Relaxed structures from a DFT study of these cases:
- Mo(CO)6 adsorbed on a full inhibitor layer of HCOOH (bound by HCOOH + OH* → CHO2* + H2O; 4.5 per nm²) on amorphous Al2O3 with 7.2 OH per nm²
- the reaction [CHO2]* + Mo(CO)6 → [CHO2]Mo(CO)5* + CO at a full inhibitor layer of HCOOH (bound by HCOOH + OH* → CHO2* + H2O; 4.5 per nm²) on amorphous Al2O3 with 7.2 OH per nm²
- the reaction Mo(CO)6 → Mo(CO)5* + CO at a full inhibitor layer of HCOOH (bound by HCOOH + OH* → CHO2* + H2O; 4.5 per nm²) on amorphous Al2O3 with 7.2 OH per nm²
- Mo(CO)6 adsorbed on a full inhibitor layer of HCOOH (bound by HCOOH + OH* → CHO2* + H2O; 4.5 per nm²), less one molecule per cell, on amorphous Al2O3 with 7.2 OH per nm²
- the reaction [CHO2]* + Mo(CO)6 → [CHO2]Mo(CO)5* + CO at a full inhibitor layer of HCOOH (bound by HCOOH + OH* → CHO2* + H2O; 4.5 per nm²), less one molecule per cell, on amorphous Al2O3 with 7.2 OH per nm²
- the reaction Mo(CO)6 → Mo(CO)5* + CO at a full inhibitor layer of HCOOH (bound by HCOOH + OH* → CHO2* + H2O; 4.5 per nm²), less one molecule per cell, on amorphous Al2O3 with 7.2 OH per nm²

They can include metastable forms and reference structures, such as a clean host or a free molecule. Learned potentials proposed many of the starting structures, and made any amorphous part.

A slab (Al36C10H14MoO71), relaxed in r2SCAN+rVV10 with the first 52 atoms held:
132
Lattice="10.3634 0 0 -0.0736 10.699 0 0 0 30" pbc="T T F"
H 0.559 4.656 6
H 9.607 0.713 6.199
H 5.632 10.403 6.731
O 0.467 5.129 6.829
O 9.748 10.666 6.761
H 9.216 6.821 7.071
O 5.081 10.394 7.52
H 5.85 3.325 7.611
H 1.074 0.032 7.696
O 8.667 6.339 7.703
O 9.895 2.857 7.856
O 7.309 9.059 7.923
O 7.394 1.112 8.008
O 5.21 2.731 8.013
O 2.407 3.369 8.13
Al 9.449 4.684 8.081
Al 1.776 5.05 8.104
O 2.843 6.349 8.106
Al 8.641 10.293 8.097
O 1.708 0.529 8.281
Al 1.059 2.227 8.485
Al 5.694 1.061 8.626
O 7.882 4.029 8.639
O 9.609 8.793 8.656
Al 8.473 2.212 8.85
Al 5.698 9.097 8.78
Al 8.071 7.672 8.858
O 3.776 9.044 9.201
Al 3.864 3.176 9.336
O 0.419 4.942 9.326
O 9.387 0.712 9.424
Al 3.141 7.388 9.432
O 4.031 1.361 9.509
O 6.329 7.542 9.528
Al 2.936 10.63 9.5
O 5.972 10.427 9.972
Al 6.879 4.149 10.114
O 0.801 2.328 10.245
O 5.134 4.168 10.174
Al 10.305 8.272 10.16
O 1.593 7.613 10.329
O 9.011 7.104 10.36
O 7.605 2.534 10.503
O 2.728 4.054 10.619
Al 0.226 0.58 10.739
O 4.096 6.629 10.674
Al 0.954 4.024 10.781
O 1.936 10.629 10.955
O 7.274 5.504 11.122
Al 5.875 6.843 11.183
O 9.971 9.604 11.252
Al 4.009 4.947 11.604
Al 5.925 10.11 11.633
Al 8.879 5.942 11.718
O 10.068 4.575 11.958
Al 8.043 1.816 12.111
Al 1.996 7.272 12.064
O 6.407 8.427 12.172
O 9.76 1.295 12.273
O 4.407 10.505 12.45
O 6.905 0.539 12.595
O 2.481 5.655 12.572
O 5.24 5.969 12.613
O 0.29 7.462 12.673
Al 2.559 10.407 12.697
O 4.482 3.59 12.766
Al 10.091 9.17 12.9
O 2.747 8.529 13.033
O 2.302 1.472 13.198
O 7.603 3.142 13.16
O 8.638 5.97 13.548
O 0.881 10.238 13.557
Al 5.992 3.332 13.738
Al 0.458 1.228 13.849
Al 3.494 2.554 13.762
Al 9.709 4.387 13.812
Al 7.097 8.449 13.84
Al 5.312 0.211 14
O 8.839 8.629 13.993
Al 2.285 5.43 14.314
Al 5.153 6.145 14.312
O 5.056 1.894 14.441
O 0.214 2.919 14.38
Al 10.016 7.078 14.425
O 0.582 5.544 14.551
H 1.623 3.373 14.793
O 2.589 3.734 14.77
O 3.526 6.615 14.843
O 6.536 7.108 14.798
O 6.518 9.883 14.755
O 3.659 10.117 14.78
O 5.985 4.673 14.895
Al 2.825 8.372 14.882
O 9.081 1.022 15.054
Al 7.561 5.554 15.208
O 1.039 8.065 15.213
O 8.706 4.2 15.344
H 3.327 10.589 15.561
O 1.494 0.951 15.721
Al 7.83 10.627 15.702
Al 9.342 2.631 15.828
O 9.044 6.814 16.005
H 0.778 8.356 16.121
O 3.2 8.624 16.686
O 6.776 0.839 16.811
C 1.24 1.467 16.827
O 8.634 9.527 16.816
O 0.291 2.28 17.065
O 7.428 5.921 17.119
C 8.455 6.623 17.125
O 8.085 2.585 17.252
O 3.971 2.761 17.339
C 7.067 1.898 17.448
O 2.727 6.642 17.585
O 0.275 9.02 17.645
H 1.869 1.207 17.687
C 3.112 7.814 17.667
C 9.612 9.679 17.658
C 3.508 3.652 17.91
H 8.862 7.065 18.034
H 6.364 2.215 18.223
H 9.454 10.443 18.439
O 10.051 4.717 18.549
H 3.418 8.228 18.641
C 0.816 4.783 18.742
Mo 2.794 5.065 19.178
C 4.726 5.514 19.681
O 5.794 5.761 20.014
C 2.765 3.613 20.501
C 2.194 6.317 20.687
O 2.75 2.742 21.258
O 1.876 6.941 21.592

A slab (Al36C10H14MoO71), relaxed in r2SCAN+rVV10 with the first 52 atoms held:
132
Lattice="10.3634 0 0 -0.0736 10.699 0 0 0 32.5" pbc="T T F"
H 0.559 4.656 6
H 9.607 0.713 6.199
H 5.632 10.403 6.731
O 0.467 5.129 6.829
O 9.748 10.666 6.761
H 9.216 6.821 7.071
O 5.081 10.394 7.52
H 5.85 3.325 7.611
H 1.074 0.032 7.696
O 8.667 6.339 7.703
O 9.895 2.857 7.856
O 7.309 9.059 7.923
O 7.394 1.112 8.008
O 5.21 2.731 8.013
O 2.407 3.369 8.13
Al 9.449 4.684 8.081
Al 1.776 5.05 8.104
O 2.843 6.349 8.106
Al 8.641 10.293 8.097
O 1.708 0.529 8.281
Al 1.059 2.227 8.485
Al 5.694 1.061 8.626
O 7.882 4.029 8.639
O 9.609 8.793 8.656
Al 8.473 2.212 8.85
Al 5.698 9.097 8.78
Al 8.071 7.672 8.858
O 3.776 9.044 9.201
Al 3.864 3.176 9.336
O 0.419 4.942 9.326
O 9.387 0.712 9.424
Al 3.141 7.388 9.432
O 4.031 1.361 9.509
O 6.329 7.542 9.528
Al 2.936 10.63 9.5
O 5.972 10.427 9.972
Al 6.879 4.149 10.114
O 0.801 2.328 10.245
O 5.134 4.168 10.174
Al 10.305 8.272 10.16
O 1.593 7.613 10.329
O 9.011 7.104 10.36
O 7.605 2.534 10.503
O 2.728 4.054 10.619
Al 0.226 0.58 10.739
O 4.096 6.629 10.674
Al 0.954 4.024 10.781
O 1.936 10.629 10.955
O 7.274 5.504 11.122
Al 5.875 6.843 11.183
O 9.971 9.604 11.252
Al 4.009 4.947 11.604
Al 5.912 10.121 11.635
Al 8.884 5.935 11.699
O 10.058 4.562 11.94
Al 8.045 1.813 12.108
Al 1.98 7.274 12.071
O 6.391 8.437 12.167
O 9.757 1.281 12.279
O 4.401 10.519 12.465
O 6.893 0.554 12.591
O 2.48 5.655 12.565
O 5.238 5.975 12.618
O 0.278 7.463 12.686
Al 2.556 10.405 12.707
O 4.494 3.606 12.788
Al 10.082 9.167 12.902
O 2.754 8.52 13.041
O 2.307 1.461 13.233
O 7.623 3.147 13.16
O 8.617 5.961 13.499
O 0.882 10.223 13.569
Al 3.502 2.555 13.765
Al 6.018 3.356 13.762
Al 9.682 4.357 13.786
Al 7.074 8.478 13.834
Al 0.438 1.206 13.879
Al 5.319 0.229 14.011
O 8.813 8.674 13.992
Al 2.261 5.413 14.298
Al 5.151 6.147 14.319
O 0.2 2.907 14.365
O 5.069 1.914 14.462
O 0.559 5.513 14.502
Al 9.995 7.054 14.462
H 1.62 3.357 14.803
O 2.587 3.721 14.789
O 6.507 7.142 14.802
O 6.518 9.911 14.758
O 3.656 10.114 14.798
O 6.04 4.712 14.913
O 3.512 6.577 14.871
Al 2.82 8.359 14.886
O 9.114 0.999 15.086
Al 7.656 5.651 15.121
O 1.042 8.019 15.227
O 8.68 4.203 15.338
H 3.305 10.601 15.56
Al 7.895 10.552 15.711
O 1.433 0.926 15.799
Al 9.336 2.646 15.828
O 8.903 6.744 15.924
H 0.925 8.181 16.209
H 8.62 7.577 16.348
O 3.256 8.506 16.694
O 8.492 9.248 16.788
O 6.92 0.733 16.915
C 1.168 1.492 16.879
O 0.328 2.431 17.046
O 1.752 5.534 17.222
O 4.139 1.79 17.291
O 8.113 2.587 17.276
C 7.253 1.75 17.592
O 6.493 5.766 17.559
C 2.517 8.573 17.741
H 1.699 1.17 17.783
O 1.287 8.514 17.771
C 4.135 2.735 17.935
C 2.602 5.153 17.88
C 9.03 9.56 17.957
C 5.597 5.281 18.084
O 9.282 10.691 18.306
H 6.71 1.908 18.53
H 9.224 8.68 18.584
H 3.079 8.693 18.682
Mo 4.063 4.404 19.118
C 2.568 3.509 20.225
C 3.925 6.093 20.29
C 5.45 3.605 20.405
O 1.755 3.009 20.847
O 3.848 7.034 20.93
O 6.213 3.149 21.12

A slab (Al36C10H14MoO71), relaxed in r2SCAN+rVV10 with the first 52 atoms held:
132
Lattice="10.3634 0 0 -0.0736 10.699 0 0 0 32.5" pbc="T T F"
H 0.559 4.656 6
H 9.607 0.713 6.199
H 5.632 10.403 6.731
O 0.467 5.129 6.829
O 9.748 10.666 6.761
H 9.216 6.821 7.071
O 5.081 10.394 7.52
H 5.85 3.325 7.611
H 1.074 0.032 7.696
O 8.667 6.339 7.703
O 9.895 2.857 7.856
O 7.309 9.059 7.923
O 7.394 1.112 8.008
O 5.21 2.731 8.013
O 2.407 3.369 8.13
Al 9.449 4.684 8.081
Al 1.776 5.05 8.104
O 2.843 6.349 8.106
Al 8.641 10.293 8.097
O 1.708 0.529 8.281
Al 1.059 2.227 8.485
Al 5.694 1.061 8.626
O 7.882 4.029 8.639
O 9.609 8.793 8.656
Al 8.473 2.212 8.85
Al 5.698 9.097 8.78
Al 8.071 7.672 8.858
O 3.776 9.044 9.201
Al 3.864 3.176 9.336
O 0.419 4.942 9.326
O 9.387 0.712 9.424
Al 3.141 7.388 9.432
O 4.031 1.361 9.509
O 6.329 7.542 9.528
Al 2.936 10.63 9.5
O 5.972 10.427 9.972
Al 6.879 4.149 10.114
O 0.801 2.328 10.245
O 5.134 4.168 10.174
Al 10.305 8.272 10.16
O 1.593 7.613 10.329
O 9.011 7.104 10.36
O 7.605 2.534 10.503
O 2.728 4.054 10.619
Al 0.226 0.58 10.739
O 4.096 6.629 10.674
Al 0.954 4.024 10.781
O 1.936 10.629 10.955
O 7.274 5.504 11.122
Al 5.875 6.843 11.183
O 9.971 9.604 11.252
Al 4.009 4.947 11.604
Al 5.916 10.119 11.637
Al 8.884 5.937 11.705
O 10.06 4.56 11.943
Al 8.042 1.813 12.105
Al 1.977 7.271 12.067
O 6.388 8.433 12.172
O 9.756 1.282 12.275
O 4.401 10.516 12.465
O 6.895 0.555 12.589
O 2.486 5.659 12.571
O 5.236 5.979 12.621
O 0.268 7.453 12.668
Al 2.556 10.402 12.701
O 4.501 3.598 12.776
Al 10.083 9.164 12.903
O 2.743 8.521 13.034
O 2.304 1.462 13.217
O 7.626 3.139 13.166
O 8.616 5.951 13.51
O 0.881 10.226 13.576
Al 3.498 2.558 13.752
Al 6.017 3.351 13.76
Al 9.679 4.35 13.791
Al 7.071 8.467 13.841
Al 0.437 1.21 13.858
Al 5.301 0.225 14.017
O 8.808 8.671 13.982
Al 2.268 5.425 14.306
Al 5.157 6.15 14.321
O 0.207 2.9 14.366
Al 9.986 7.039 14.437
O 5.053 1.911 14.467
O 0.564 5.505 14.513
O 6.505 9.906 14.749
H 1.626 3.367 14.787
O 2.592 3.729 14.772
O 6.51 7.139 14.832
O 3.633 10.114 14.797
O 6.037 4.707 14.903
O 3.518 6.602 14.881
Al 2.797 8.367 14.883
O 9.139 0.984 15.103
Al 7.66 5.636 15.179
O 1.025 8.012 15.186
O 8.694 4.188 15.345
H 3.213 10.636 15.503
Al 7.868 10.574 15.708
O 1.547 0.997 15.816
Al 9.36 2.633 15.842
O 8.932 6.762 15.915
H 0.87 8.158 16.169
H 8.642 7.596 16.332
O 3.123 8.577 16.728
O 6.839 0.817 16.82
O 8.398 9.261 16.809
C 1.315 1.636 16.864
O 0.369 2.461 17.045
O 8.121 2.586 17.279
O 7.016 5.459 17.342
C 7.159 1.835 17.503
O 2.479 5.473 17.478
H 1.987 1.496 17.724
O 1.096 8.496 17.699
C 2.315 8.679 17.719
C 8.879 9.573 18.004
C 6.226 5.597 18.165
C 3.334 5.709 18.193
O 9.185 0.002 18.368
H 6.509 2.068 18.355
H 9.042 8.69 18.637
H 2.795 8.959 18.672
O 5.529 9.036 18.805
C 5.223 7.971 19.07
Mo 4.844 6.002 19.571
C 4.64 4.021 20.059
O 4.558 2.908 20.302
C 3.395 6.605 20.928
C 6.295 6.147 21.019
O 2.597 6.96 21.658
O 7.098 6.21 21.827

A slab (Al36C10H14MoO71), relaxed in r2SCAN+rVV10 with the first 52 atoms held:
132
Lattice="10.3634 0 0 -0.0736 10.699 0 0 0 32.5" pbc="T T F"
H 0.559 4.656 6
H 9.607 0.713 6.199
H 5.632 10.403 6.731
O 0.467 5.129 6.829
O 9.748 10.666 6.761
H 9.216 6.821 7.071
O 5.081 10.394 7.52
H 5.85 3.325 7.611
H 1.074 0.032 7.696
O 8.667 6.339 7.703
O 9.895 2.857 7.856
O 7.309 9.059 7.923
O 7.394 1.112 8.008
O 5.21 2.731 8.013
O 2.407 3.369 8.13
Al 9.449 4.684 8.081
Al 1.776 5.05 8.104
O 2.843 6.349 8.106
Al 8.641 10.293 8.097
O 1.708 0.529 8.281
Al 1.059 2.227 8.485
Al 5.694 1.061 8.626
O 7.882 4.029 8.639
O 9.609 8.793 8.656
Al 8.473 2.212 8.85
Al 5.698 9.097 8.78
Al 8.071 7.672 8.858
O 3.776 9.044 9.201
Al 3.864 3.176 9.336
O 0.419 4.942 9.326
O 9.387 0.712 9.424
Al 3.141 7.388 9.432
O 4.031 1.361 9.509
O 6.329 7.542 9.528
Al 2.936 10.63 9.5
O 5.972 10.427 9.972
Al 6.879 4.149 10.114
O 0.801 2.328 10.245
O 5.134 4.168 10.174
Al 10.305 8.272 10.16
O 1.593 7.613 10.329
O 9.011 7.104 10.36
O 7.605 2.534 10.503
O 2.728 4.054 10.619
Al 0.226 0.58 10.739
O 4.096 6.629 10.674
Al 0.954 4.024 10.781
O 1.936 10.629 10.955
O 7.274 5.504 11.122
Al 5.875 6.843 11.183
O 9.971 9.604 11.252
Al 4.009 4.947 11.604
Al 5.903 10.12 11.635
Al 8.885 5.935 11.698
O 10.057 4.56 11.937
Al 8.047 1.812 12.109
Al 1.986 7.279 12.075
O 6.391 8.44 12.17
O 9.757 1.277 12.282
O 4.395 10.521 12.476
O 6.88 0.56 12.589
O 2.487 5.66 12.568
O 5.239 5.976 12.618
O 0.282 7.46 12.68
Al 2.548 10.408 12.693
O 4.497 3.602 12.79
Al 10.087 9.163 12.901
O 2.754 8.531 13.05
O 2.317 1.45 13.247
O 7.631 3.148 13.159
O 8.618 5.96 13.497
O 0.885 10.221 13.566
Al 3.512 2.546 13.775
Al 6.024 3.356 13.761
Al 9.68 4.353 13.782
Al 7.084 8.477 13.836
Al 0.441 1.199 13.899
Al 5.349 0.228 14.006
O 8.824 8.663 13.99
Al 2.264 5.413 14.3
Al 5.154 6.149 14.318
O 0.203 2.908 14.364
O 5.083 1.911 14.467
O 0.56 5.509 14.496
Al 9.999 7.05 14.457
H 1.619 3.355 14.795
O 2.589 3.718 14.786
O 6.51 7.144 14.805
O 6.554 9.917 14.757
O 6.046 4.714 14.908
O 3.517 6.578 14.877
Al 2.831 8.358 14.897
O 3.764 10.053 14.853
O 9.116 1.004 15.09
Al 7.66 5.654 15.119
O 1.048 8.012 15.221
O 8.681 4.205 15.337
H 3.579 10.443 15.718
Al 7.912 10.552 15.726
O 1.4 0.916 15.79
Al 9.337 2.652 15.831
O 8.909 6.741 15.923
H 0.922 8.144 16.207
H 8.631 7.574 16.351
O 3.22 8.502 16.729
O 8.508 9.245 16.799
O 6.932 0.725 16.933
C 1.151 1.483 16.871
O 0.327 2.437 17.047
O 1.769 5.496 17.192
O 4.135 1.723 17.3
O 8.109 2.593 17.276
C 7.255 1.751 17.599
O 6.491 5.72 17.571
H 1.682 1.15 17.771
O 1.238 8.424 17.781
C 2.465 8.526 17.768
C 4.131 2.677 17.931
C 2.61 5.105 17.855
C 9.036 9.56 17.972
C 5.597 5.226 18.09
O 9.3 10.69 18.312
H 6.71 1.914 18.535
H 9.208 8.683 18.609
H 3.01 8.652 18.718
Mo 4.051 4.348 19.109
C 2.532 3.457 20.184
C 3.901 6.032 20.285
C 5.416 3.545 20.417
O 1.7 2.959 20.781
O 3.812 6.968 20.93
O 6.164 3.09 21.149

A slab (Al36C10H14MoO71), relaxed in r2SCAN+rVV10 with the first 52 atoms held:
132
Lattice="10.3634 0 0 -0.0736 10.699 0 0 0 32.5" pbc="T T F"
H 0.559 4.656 6
H 9.607 0.713 6.199
H 5.632 10.403 6.731
O 0.467 5.129 6.829
O 9.748 10.666 6.761
H 9.216 6.821 7.071
O 5.081 10.394 7.52
H 5.85 3.325 7.611
H 1.074 0.032 7.696
O 8.667 6.339 7.703
O 9.895 2.857 7.856
O 7.309 9.059 7.923
O 7.394 1.112 8.008
O 5.21 2.731 8.013
O 2.407 3.369 8.13
Al 9.449 4.684 8.081
Al 1.776 5.05 8.104
O 2.843 6.349 8.106
Al 8.641 10.293 8.097
O 1.708 0.529 8.281
Al 1.059 2.227 8.485
Al 5.694 1.061 8.626
O 7.882 4.029 8.639
O 9.609 8.793 8.656
Al 8.473 2.212 8.85
Al 5.698 9.097 8.78
Al 8.071 7.672 8.858
O 3.776 9.044 9.201
Al 3.864 3.176 9.336
O 0.419 4.942 9.326
O 9.387 0.712 9.424
Al 3.141 7.388 9.432
O 4.031 1.361 9.509
O 6.329 7.542 9.528
Al 2.936 10.63 9.5
O 5.972 10.427 9.972
Al 6.879 4.149 10.114
O 0.801 2.328 10.245
O 5.134 4.168 10.174
Al 10.305 8.272 10.16
O 1.593 7.613 10.329
O 9.011 7.104 10.36
O 7.605 2.534 10.503
O 2.728 4.054 10.619
Al 0.226 0.58 10.739
O 4.096 6.629 10.674
Al 0.954 4.024 10.781
O 1.936 10.629 10.955
O 7.274 5.504 11.122
Al 5.875 6.843 11.183
O 9.971 9.604 11.252
Al 4.009 4.947 11.604
Al 8.882 5.94 11.703
Al 5.932 10.139 11.65
O 10.051 4.566 11.94
Al 8.073 1.811 12.096
Al 1.979 7.267 12.067
O 6.377 8.43 12.164
O 9.787 1.289 12.267
O 4.414 10.506 12.506
O 6.988 0.521 12.557
O 2.467 5.647 12.558
O 5.228 5.977 12.619
O 0.271 7.449 12.677
Al 2.548 10.388 12.702
O 4.511 3.586 12.773
Al 10.067 9.156 12.898
O 2.742 8.512 13.047
O 2.309 1.443 13.21
O 7.649 3.14 13.166
O 8.613 5.95 13.523
O 0.869 10.204 13.587
Al 3.498 2.55 13.745
Al 6.027 3.321 13.754
Al 9.659 4.336 13.78
Al 7.051 8.47 13.825
Al 0.441 1.203 13.859
O 8.797 8.613 13.964
Al 5.198 0.176 14.112
O 0.211 2.908 14.335
Al 2.247 5.402 14.29
Al 5.14 6.131 14.321
Al 9.981 7.029 14.437
O 5.05 1.892 14.468
O 0.543 5.496 14.526
H 1.598 3.351 14.743
O 2.573 3.712 14.747
O 6.499 7.133 14.813
O 6.485 9.905 14.753
O 3.556 10.117 14.842
O 6.049 4.697 14.877
O 3.497 6.558 14.865
Al 2.785 8.341 14.898
O 9.13 1.02 15.047
Al 7.633 5.623 15.137
O 1.018 7.963 15.246
O 8.693 4.198 15.362
H 3.051 10.657 15.486
Al 7.86 10.622 15.662
O 1.551 1.001 15.767
Al 9.385 2.639 15.835
O 8.866 6.765 16.009
H 1.055 7.662 16.216
H 8.613 7.701 16.209
O 8.653 9.33 16.603
O 3.223 8.445 16.699
C 1.381 1.695 16.8
O 6.9 0.778 16.874
O 0.45 2.535 16.966
O 8.216 2.522 17.306
C 9.578 9.677 17.49
H 2.091 1.599 17.627
C 7.276 1.76 17.585
O 1.554 7.299 17.659
C 2.662 7.851 17.688
H 10.258 8.855 17.743
O 5.69 4.245 17.754
C 6.586 4.971 17.774
O 9.743 0.083 17.968
C 6.714 7.815 18.143
O 5.949 8.668 18.17
Mo 8.029 6.27 18.333
H 6.711 1.945 18.503
H 3.238 7.867 18.624
C 9.385 4.792 18.827
C 2.89 3.961 18.992
O 10.099 4.049 19.314
O 2.979 5.008 19.396
C 9.268 7.435 19.489
C 7.175 5.919 20.039
O 9.862 7.993 20.289
O 6.641 5.698 21.036

A slab (Al36C9H14MoO70), relaxed in r2SCAN+rVV10 with the first 52 atoms held:
130
Lattice="10.3634 0 0 -0.0736 10.699 0 0 0 32.5" pbc="T T F"
H 0.559 4.656 6
H 9.607 0.713 6.199
H 5.632 10.403 6.731
O 0.467 5.129 6.829
O 9.748 10.666 6.761
H 9.216 6.821 7.071
O 5.081 10.394 7.52
H 5.85 3.325 7.611
H 1.074 0.032 7.696
O 8.667 6.339 7.703
O 9.895 2.857 7.856
O 7.309 9.059 7.923
O 7.394 1.112 8.008
O 5.21 2.731 8.013
O 2.407 3.369 8.13
Al 9.449 4.684 8.081
Al 1.776 5.05 8.104
O 2.843 6.349 8.106
Al 8.641 10.293 8.097
O 1.708 0.529 8.281
Al 1.059 2.227 8.485
Al 5.694 1.061 8.626
O 7.882 4.029 8.639
O 9.609 8.793 8.656
Al 8.473 2.212 8.85
Al 5.698 9.097 8.78
Al 8.071 7.672 8.858
O 3.776 9.044 9.201
Al 3.864 3.176 9.336
O 0.419 4.942 9.326
O 9.387 0.712 9.424
Al 3.141 7.388 9.432
O 4.031 1.361 9.509
O 6.329 7.542 9.528
Al 2.936 10.63 9.5
O 5.972 10.427 9.972
Al 6.879 4.149 10.114
O 0.801 2.328 10.245
O 5.134 4.168 10.174
Al 10.305 8.272 10.16
O 1.593 7.613 10.329
O 9.011 7.104 10.36
O 7.605 2.534 10.503
O 2.728 4.054 10.619
Al 0.226 0.58 10.739
O 4.096 6.629 10.674
Al 0.954 4.024 10.781
O 1.936 10.629 10.955
O 7.274 5.504 11.122
Al 5.875 6.843 11.183
O 9.971 9.604 11.252
Al 4.009 4.947 11.604
Al 5.931 10.138 11.649
Al 8.882 5.94 11.703
O 10.052 4.566 11.94
Al 8.07 1.812 12.097
Al 1.979 7.267 12.067
O 6.378 8.431 12.165
O 9.784 1.289 12.266
O 4.414 10.506 12.503
O 6.982 0.523 12.559
O 2.467 5.647 12.558
O 5.228 5.977 12.619
O 0.272 7.449 12.678
Al 2.549 10.389 12.703
O 4.511 3.586 12.772
Al 10.068 9.156 12.898
O 2.742 8.513 13.046
O 2.307 1.445 13.208
O 7.647 3.14 13.166
O 8.613 5.95 13.523
O 0.869 10.205 13.589
Al 3.497 2.55 13.743
Al 6.026 3.323 13.755
Al 9.66 4.338 13.78
Al 7.052 8.47 13.827
Al 0.438 1.205 13.854
O 8.798 8.613 13.964
Al 5.204 0.179 14.106
O 0.212 2.908 14.334
Al 2.248 5.403 14.291
Al 5.141 6.132 14.322
Al 9.982 7.03 14.439
O 5.049 1.893 14.468
O 0.543 5.496 14.526
H 1.598 3.351 14.74
O 2.573 3.713 14.744
O 6.5 7.133 14.813
O 6.487 9.907 14.754
O 3.557 10.119 14.835
O 6.049 4.698 14.879
O 3.497 6.56 14.864
Al 2.787 8.343 14.897
O 9.133 1.02 15.048
Al 7.634 5.623 15.139
O 1.021 7.962 15.248
O 8.693 4.197 15.361
H 3.057 10.659 15.484
Al 7.861 10.623 15.665
O 1.566 1.008 15.775
Al 9.386 2.64 15.835
O 8.866 6.765 16.009
H 1.061 7.662 16.217
H 8.612 7.7 16.211
O 8.653 9.33 16.605
O 3.23 8.451 16.694
C 1.389 1.708 16.801
O 6.904 0.782 16.876
O 0.452 2.54 16.965
O 8.222 2.524 17.308
C 9.585 9.678 17.485
H 2.102 1.62 17.629
C 7.281 1.763 17.588
O 1.569 7.303 17.665
C 2.675 7.857 17.687
H 10.264 8.854 17.737
O 5.674 4.262 17.782
C 6.581 4.975 17.792
O 9.756 0.085 17.958
C 6.715 7.804 18.155
O 5.954 8.66 18.18
Mo 8.039 6.27 18.339
H 6.716 1.949 18.505
H 3.256 7.878 18.62
C 9.424 4.806 18.813
O 10.17 4.085 19.282
C 9.267 7.449 19.485
C 7.211 5.91 20.057
O 9.852 8.02 20.284
O 6.697 5.685 21.063

A slab (Al36C10H14MoO71), relaxed in r2SCAN+rVV10 with the first 52 atoms held:
132
Lattice="10.3634 0 0 -0.0736 10.699 0 0 0 32.5" pbc="T T F"
H 0.559 4.656 6
H 9.607 0.713 6.199
H 5.632 10.403 6.731
O 0.467 5.129 6.829
O 9.748 10.666 6.761
H 9.216 6.821 7.071
O 5.081 10.394 7.52
H 5.85 3.325 7.611
H 1.074 0.032 7.696
O 8.667 6.339 7.703
O 9.895 2.857 7.856
O 7.309 9.059 7.923
O 7.394 1.112 8.008
O 5.21 2.731 8.013
O 2.407 3.369 8.13
Al 9.449 4.684 8.081
Al 1.776 5.05 8.104
O 2.843 6.349 8.106
Al 8.641 10.293 8.097
O 1.708 0.529 8.281
Al 1.059 2.227 8.485
Al 5.694 1.061 8.626
O 7.882 4.029 8.639
O 9.609 8.793 8.656
Al 8.473 2.212 8.85
Al 5.698 9.097 8.78
Al 8.071 7.672 8.858
O 3.776 9.044 9.201
Al 3.864 3.176 9.336
O 0.419 4.942 9.326
O 9.387 0.712 9.424
Al 3.141 7.388 9.432
O 4.031 1.361 9.509
O 6.329 7.542 9.528
Al 2.936 10.63 9.5
O 5.972 10.427 9.972
Al 6.879 4.149 10.114
O 0.801 2.328 10.245
O 5.134 4.168 10.174
Al 10.305 8.272 10.16
O 1.593 7.613 10.329
O 9.011 7.104 10.36
O 7.605 2.534 10.503
O 2.728 4.054 10.619
Al 0.226 0.58 10.739
O 4.096 6.629 10.674
Al 0.954 4.024 10.781
O 1.936 10.629 10.955
O 7.274 5.504 11.122
Al 5.875 6.843 11.183
O 9.971 9.604 11.252
Al 4.009 4.947 11.604
Al 8.87 5.934 11.711
Al 5.939 10.151 11.659
O 10.057 4.572 11.942
Al 8.082 1.816 12.086
Al 1.967 7.288 12.085
O 6.374 8.421 12.138
O 9.798 1.303 12.252
O 7.031 0.51 12.548
O 2.462 5.659 12.546
O 4.42 10.516 12.525
O 5.239 5.966 12.611
Al 2.549 10.388 12.697
O 4.538 3.58 12.759
O 0.259 7.528 12.76
Al 10.031 9.227 12.925
O 2.762 8.518 13.06
O 2.319 1.451 13.197
O 7.679 3.134 13.174
O 8.654 5.999 13.525
O 0.884 10.234 13.585
Al 3.526 2.541 13.72
Al 0.446 1.232 13.816
Al 6.053 3.317 13.756
Al 9.666 4.357 13.79
Al 7.01 8.442 13.8
O 8.69 8.973 14.031
Al 5.16 0.162 14.156
O 0.239 2.92 14.349
Al 2.306 5.379 14.284
Al 5.186 6.1 14.312
O 5.059 1.888 14.469
O 0.61 5.476 14.513
Al 10.091 6.99 14.483
H 1.635 3.345 14.736
O 2.615 3.693 14.732
O 6.401 9.841 14.729
O 3.54 6.552 14.819
O 6.522 7.117 14.816
O 6.067 4.671 14.888
Al 2.851 8.32 14.912
O 3.518 10.135 14.886
O 9.236 0.983 15.019
Al 7.657 5.64 15.296
O 1.082 8.015 15.285
H 3.004 0.026 15.424
O 8.728 4.2 15.368
Al 8.01 10.418 15.404
O 1.669 1.05 15.823
Al 9.397 2.619 15.816
O 8.982 6.811 15.891
H 0.853 8.282 16.212
H 8.778 7.63 16.374
O 6.991 0.649 16.654
O 3.351 8.249 16.691
O 8.759 9.38 16.693
C 1.429 1.713 16.855
O 0.406 2.437 17.037
O 8.171 2.455 17.223
O 6.971 5.635 17.204
O 2.305 5.279 17.263
C 7.209 1.668 17.362
C 9.718 9.749 17.5
H 3.802 10.062 17.503
C 3.818 8.968 17.627
O 0.401 9.141 17.638
H 2.143 1.682 17.69
C 3.139 5.72 17.915
C 6.057 5.991 17.854
H 9.521 10.667 18.08
H 6.496 1.882 18.168
O 4.296 8.524 18.679
Mo 4.635 6.359 19.16
C 4.918 4.479 19.636
O 5.088 3.354 19.846
C 6.121 6.967 20.449
C 3.267 6.479 20.745
O 6.969 7.249 21.159
O 2.567 6.442 21.641
O 8.906 2.344 22.942
C 9.513 1.723 23.658
